Relaxed surfaces of GeCuFe2F12C2O4 (C2/c)

Miller indices refer to the conventional cell with roughly a = 12.1 Å, b = 7.8 Å, c = 14.4 Å, beta = 126.8°. A slab's termination, or an adsorbate's site, needn't be the most stable one. Unless it was free, the lattice is the bulk crystal's, which may come from another functional.

A (110) slab (8 C, 4 Cu, 48 F, 8 Fe, 4 Ge and 16 O atoms, net moment 4 μB), relaxed in r2SCAN+rVV10 with the first 37 atoms held:
88
Lattice="7.251 0 0 0.0267 12.5733 0 0 0 26.9471" pbc="T T F"
F 2.416 0.703 11.432
F 6.009 7.016 11.494
F 5.092 0.643 11.565
F 3.831 10.953 11.553
F 0.113 4.672 11.76
F 1.464 6.998 11.757
Fe 0.141 8.312 11.84
Fe 3.702 2.055 11.91
Cu 1.922 5.183 11.875
Fe 5.547 5.183 11.875
Fe 1.935 11.47 11.875
Ge 5.561 11.47 11.875
F 2.38 3.368 11.993
F 3.73 5.694 11.99
F 6.003 9.723 12.185
F 0.04 11.987 12.197
F 5.085 3.35 12.255
F 1.428 9.663 12.318
O 3.898 8.223 13.248
O 0.76 1.735 13.611
F 5.186 11.677 13.576
F 3.668 1.526 13.699
F 2.35 11.77 13.695
F 5.814 5.61 13.801
F 7.125 7.859 13.78
F 1.064 5.67 14.244
C 7.16 2.184 14.261
C 3.513 8.491 14.309
O 3.493 4.198 14.558
O 6.308 2.633 14.907
Cu 3.295 0.192 14.964
Ge 6.934 6.479 14.964
O 0.31 10.325 15.02
O 3.124 8.76 15.37
C 3.104 4.467 15.619
F 5.554 7.288 15.684
C 6.708 10.774 15.667
O 0.692 1.177 6.576
O 0.278 4.735 6.932
C 0.582 0.132 7.024
O 0.51 11.586 7.388
F 4.364 5.309 7.681
C 0.117 5.596 7.684
F 2.873 3.071 7.766
O 6.09 9.415 7.891
F 5.422 3.01 8.191
O 7.225 6.494 8.417
C 5.327 8.695 8.442
Ge 4.038 3.943 8.718
O 4.55 8.032 8.954
Cu 0.245 10.405 8.965
O 0.061 0.985 9.403
C 0.303 2.126 9.501
O 0.57 3.238 9.616
F 2.806 4.807 9.669
F 5.295 4.747 10.028
F 0.226 8.875 10.038
F 1.629 11.131 9.98
F 3.892 2.494 10.061
F 5.892 11.216 10.151
F 0.849 7.454 16.058
F 2.966 11.303 16.121
F 6.825 5.19 16.21
F 4.281 1.073 16.269
F 1.419 1.168 16.335
O 5.848 11.189 16.325
O 2.718 4.763 16.673
F 5.187 3.315 17.608
F 6.584 0.918 17.686
F 0.603 3.193 17.692
Fe 1.118 7.71 17.919
Fe 2.969 10.939 17.91
Ge 1.052 1.447 18.041
Cu 4.778 7.768 18.001
Fe 4.719 1.506 18.136
F 2.939 7.294 18.083
F 4.251 9.57 18.086
Fe 6.505 4.568 18.226
F 5.222 5.991 18.194
F 6.598 8.331 18.199
F 1.637 9.554 18.172
F 2.781 1.972 18.285
F 1.54 12.183 18.309
F 0.65 6.025 18.508
F 4.181 12.175 18.541
F 0.733 1.571 19.712
F 5.023 1.745 19.847
F 6.489 4.254 19.947

A (100) slab (12 C, 6 Cu, 72 F, 12 Fe, 6 Ge and 24 O atoms, net moment 6 μB), relaxed in r2SCAN+rVV10 with the first 76 atoms held:
132
Lattice="8.0579 0 0 0 14.5276 0 0 0 30.9016" pbc="T T F"
C 4.06 5.421 11.697
C 3.998 12.685 11.697
F 1.466 0.503 11.889
F 1.445 3.107 11.881
F 6.592 7.767 11.889
F 6.613 10.371 11.881
F 6.796 0.469 11.968
F 6.792 3.158 11.968
O 2.947 5.46 12.02
F 1.262 7.733 11.968
F 1.266 10.422 11.968
O 5.111 12.724 12.02
F 3.594 1.826 12.281
F 4.464 9.089 12.281
Ge 2.014 1.817 13.045
Cu 6.043 1.817 13.045
Cu 2.014 9.081 13.045
Ge 6.043 9.081 13.045
F 0.435 1.809 13.81
F 7.623 9.073 13.81
F 5.295 0.476 14.122
F 5.291 3.166 14.123
O 6.976 5.438 14.07
F 2.763 7.74 14.122
F 2.767 10.429 14.123
O 1.082 12.702 14.07
F 2.584 0.527 14.209
F 2.563 3.131 14.201
F 5.474 7.791 14.209
F 5.495 10.395 14.201
C 0.031 5.477 14.393
C 8.027 12.741 14.393
O 1.147 5.515 14.713
O 6.911 12.779 14.713
F 4.07 5.451 14.809
F 3.988 12.715 14.809
Fe 4.075 0.002 15.451
Fe 4.029 3.633 15.451
Fe 3.983 7.265 15.451
Fe 4.029 10.897 15.451
F 3.988 1.816 16.092
F 4.07 9.08 16.092
O 6.911 1.752 16.189
O 1.147 9.016 16.189
C 8.027 1.79 16.509
C 0.031 9.053 16.509
F 5.495 4.136 16.7
F 5.474 6.74 16.693
F 2.563 11.4 16.7
F 2.584 14.004 16.693
O 1.082 1.829 16.831
F 2.767 4.101 16.779
F 2.763 6.791 16.78
O 6.976 9.092 16.831
F 5.291 11.365 16.779
F 5.295 14.055 16.78
F 7.623 5.458 17.092
F 0.435 12.722 17.092
Cu 2.014 5.45 17.857
Ge 6.043 5.45 17.857
Ge 2.014 12.713 17.857
Cu 6.043 12.713 17.857
F 4.464 5.441 18.621
F 3.594 12.705 18.621
O 5.111 1.807 18.882
F 1.266 4.109 18.933
F 1.262 6.798 18.934
O 2.947 9.071 18.882
F 6.792 11.372 18.933
F 6.796 14.062 18.934
F 6.613 4.16 19.02
F 6.592 6.764 19.013
F 1.445 11.423 19.02
F 1.466 14.027 19.013
C 3.998 1.846 19.204
C 4.06 9.11 19.204
F 2.651 3.993 7.137
F 0.648 5.674 7.411
F 3.16 6.584 7.496
Ge 2.162 5.302 8.132
F 0.568 11.44 9.062
F 3.722 4.914 9.234
Cu 5.413 5.708 9.193
F 6.908 6.78 9.197
O 1.609 14.272 9.24
F 6.825 14.003 9.301
C 2.714 0.11 9.383
F 1.359 4.13 9.363
F 6.558 4.157 9.388
O 3.804 0.454 9.498
F 1.657 6.631 9.542
O 2.929 9.293 9.469
C 3.684 8.429 9.563
O 4.483 7.589 9.701
F 0.022 1.84 9.984
F 8.004 9.052 10.03
Fe 7.965 3.64 10.577
Fe 0.108 7.225 10.57
Fe 7.942 14.503 10.574
Fe 0.062 10.906 10.657
F 8.029 5.445 11.272
O 2.891 12.637 11.343
F 8.033 12.703 11.309
O 5.198 5.402 11.436
O 5.198 9.129 19.466
F 8.033 1.828 19.592
O 2.891 1.894 19.558
F 8.029 9.086 19.629
Fe 0.062 3.625 20.245
Fe 7.942 0.028 20.328
Fe 0.108 7.306 20.331
Fe 7.965 10.891 20.324
F 8.004 5.479 20.871
F 0.022 12.691 20.918
O 4.483 6.942 21.2
C 3.684 6.102 21.339
O 2.929 5.238 21.433
F 1.657 7.9 21.36
O 3.804 14.076 21.404
F 1.359 10.4 21.538
F 6.558 10.374 21.514
C 2.714 14.421 21.518
F 6.825 0.528 21.6
O 1.609 0.259 21.661
F 6.908 7.751 21.705
Cu 5.413 8.823 21.709
F 3.722 9.617 21.667
F 0.568 3.09 21.839
Ge 2.162 9.228 22.769
F 3.16 7.947 23.405
F 0.648 8.856 23.491
F 2.651 10.538 23.765

A (001) slab (4 C, 2 Cu, 24 F, 4 Fe, 2 Ge and 8 O atoms, net moment 2 μB), relaxed in r2SCAN+rVV10 with the first 17 atoms held:
44
Lattice="7.251 0 0 2.7737 6.6995 0 0 0 25.7462" pbc="T T F"
F 4.669 6.203 10.796
Fe 0 0 11.148
Ge 3.626 0 11.148
Cu 1.387 3.35 11.148
F 5.355 0.497 11.5
F 2.359 4.905 11.575
F 6.773 5.05 11.616
F 3.183 0.39 12.879
F 1.76 2.699 12.867
F 0.508 0.29 12.985
O 6.103 2.699 13.094
C 5.252 3.472 13.257
O 4.399 4.242 13.42
Fe 1.794 1.254 14.047
O 8.062 6.689 14.673
C 8.447 5.607 14.837
O 8.836 4.525 14.999
O 7.548 1.21 6.588
F 2.247 5.05 7.1
F 6.872 5.117 7.215
C 1.175 1.292 7.34
O 2.055 1.38 8.096
Fe 8.245 5.421 8.249
O 5.26 2.11 8.35
C 4.674 3.025 8.76
O 4.103 3.944 9.179
F 9.501 6.421 9.327
F 8.263 3.941 9.411
F 6.875 6.342 9.441
F 3.252 1.667 10.751
F 7.6 1.822 10.765
F 3.275 2.151 15.003
F 7.773 1.851 15.266
F 5.005 6.423 15.303
F 3.994 4.484 16.594
F 6.542 4.928 16.594
Cu 7.313 2.997 16.731
Fe 3.633 2.583 16.767
F 5.497 2.403 17.012
Ge 5.085 5.929 17.088
F 3.442 0.712 17.345
F 0.913 0.213 17.395
F 1.897 3.02 17.374
F 5.269 5.34 18.697

A (11-1) slab (8 C, 4 Cu, 48 F, 8 Fe, 4 Ge and 16 O atoms, net moment 2.7 μB), relaxed in r2SCAN+rVV10 with the first 35 atoms held:
88
Lattice="7.251 0 0 -2.747 11.7389 0 0 0 27.0079" pbc="T T F"
O 1.125 0.815 11.074
F 1.057 4.028 11.069
C 4.835 8.112 11.113
F 4.351 0.225 11.335
Fe -0.838 4.298 11.615
Ge 2.787 4.298 11.615
Ge 1.414 10.167 11.615
F 1.223 8.371 11.895
C 0.739 0.484 12.117
F 4.517 4.568 12.16
F -0.331 6.067 12.188
O 4.449 7.781 12.156
F 2.345 5.946 12.27
F 0.033 10.476 12.653
F 2.534 10.295 13.061
O 0.351 0.154 13.16
F 2.413 3.578 13.17
F -0.424 3.596 13.321
Fe 0.955 6.965 13.307
O 4.787 1.669 13.687
F -0.367 8.038 14.068
F 2.338 7.885 14.282
C 3.935 1.71 14.473
F 0.921 5.574 14.55
O 5.264 5.798 14.585
F 4.617 9.269 14.557
Cu 0.548 3.774 14.923
Cu -0.825 9.643 14.923
Fe 2.8 9.643 14.923
O 3.084 1.75 15.262
F 0.175 1.974 15.297
F 0.983 10.018 15.29
C 4.413 5.838 15.374
F 3.262 11.402 15.564
F -1.283 11.249 15.778
F -0.465 11.429 6.576
O 3.114 4.841 7.24
C 2.087 4.399 7.592
F 5.425 6.401 7.686
O -0.324 8.753 7.744
F 3.857 9.058 7.66
O 1.069 3.964 7.907
F 1.745 10.488 7.938
Fe -0.115 10.86 8.206
C 0.192 7.848 8.279
Cu 4.904 4.884 8.383
Cu 3.544 10.595 8.413
F 4.619 3.04 8.673
O 0.752 6.986 8.8
F -1.906 10.884 8.819
F 3.152 0.817 8.998
F 5.944 0.598 9.097
Fe 4.605 1.614 9.917
F 6.065 5.003 9.921
F 3.161 5.035 10.066
O 5.26 8.402 10.076
F 0.338 10.055 10.166
F 2.834 9.873 10.623
F 5.912 2.538 11.017
F 3.24 2.662 10.981
O 3.579 5.923 16.194
Fe 0.129 0.56 16.516
F 1.308 3.901 16.624
F 2.983 9.034 16.788
F -1.894 8.588 17.04
F 5.793 1.635 17.309
F 5.122 4.124 17.261
F 1.196 1.441 17.799
F 4.446 10.922 17.906
F 3.551 2.478 18.122
O 0.68 7.85 18.219
O 0.553 11.088 18.176
Fe 4.18 5.551 18.309
C -0.183 7.105 18.337
Ge 4.173 9.155 18.265
Fe 1.667 3.161 18.465
O -1.013 6.282 18.452
Ge 5.273 2.767 18.594
F 2.405 4.982 18.583
F 3.705 7.318 18.588
F -0.306 3.432 18.784
F 2.838 9.544 19.27
C 0.517 10.981 19.336
F -1.85 9.045 19.481
F 4.718 4.208 19.632
F 5.329 1.658 19.874
F 1.873 2.865 20.186
O 0.469 10.886 20.488
